Relaxed crystal structures

Mn2O3(OH) (P21/m), relaxed in r2SCAN+U:
{"group": "P2_1/m", "cell": {"a": 4.347, "b": 5.744, "c": 5.041, "beta": 97.49}, "sites": [["Mn", "2e", 0.9842, 0.25, 0.0117], ["Mn", "2d", 0.5, 0, 0.5], ["O", "2e", 0.2639, 0.25, 0.632], ["O", "2e", 0.7272, 0.25, 0.3747], ["O", "4f", 0.2285, 0.0014, 0.1777], ["H", "2e", 0.0432, 0.25, 0.5231]]}

MnHAsO4 (P21/m), relaxed in r2SCAN+U:
{"group": "P2_1/m", "cell": {"a": 4.697, "b": 5.697, "c": 4.831, "beta": 88.77}, "sites": [["As", "2e", 0.9857, 0.25, 0.0169], ["Mn", "2d", 0.5, 0, 0.5], ["O", "2e", 0.1984, 0.25, 0.6748], ["O", "2e", 0.7815, 0.25, 0.3291], ["O", "4f", 0.2171, 0.0032, 0.1345], ["H", "2e", 0.0379, 0.25, 0.5387]]}

Mn2O3(OH) (Ima2), relaxed in r2SCAN+U:
{"group": "Ima2", "cell": {"a": 5.74, "b": 8.813, "c": 5.674}, "sites": [["Mn", "4b", 0.75, 0.2595, 0], ["Mn", "4a", 0, 0.5, 0.2452], ["O", "4b", 0.75, 0.9947, 0.9853], ["O", "4b", 0.75, 0.9971, 0.5369], ["O", "8c", 0.0293, 0.7152, 0.2566], ["H", "4b", 0.75, 0.9064, 0.0892]]}

Mn2O3(OH) (C2/m), relaxed in r2SCAN+U:
{"group": "C2/m", "cell": {"a": 8.798, "b": 5.763, "c": 5.009, "beta": 97.49}, "sites": [["Mn", "4i", 0.7436, 0, 0.0139], ["Mn", "4h", 0, 0.2579, 0.5], ["O", "4i", 0.885, 0, 0.6351], ["O", "4i", 0.6094, 0, 0.3644], ["O", "8j", 0.8621, 0.2507, 0.1795], ["H", "4i", 0.78, 0, 0.5288]]}

Mn2O3(OH) (P2/m), relaxed in r2SCAN+U:
{"group": "P2/m", "cell": {"a": 4.299, "b": 2.869, "c": 5.067, "beta": 97.6}, "sites": [["Mn", "1a", 0, 0, 0], ["Mn", "1h", 0.5, 0.5, 0.5], ["O", "2m", 0.2602, 0, 0.6225], ["O", "2n", 0.2343, 0.5, 0.1747], ["H", "1c", 0, 0, 0.5]]}
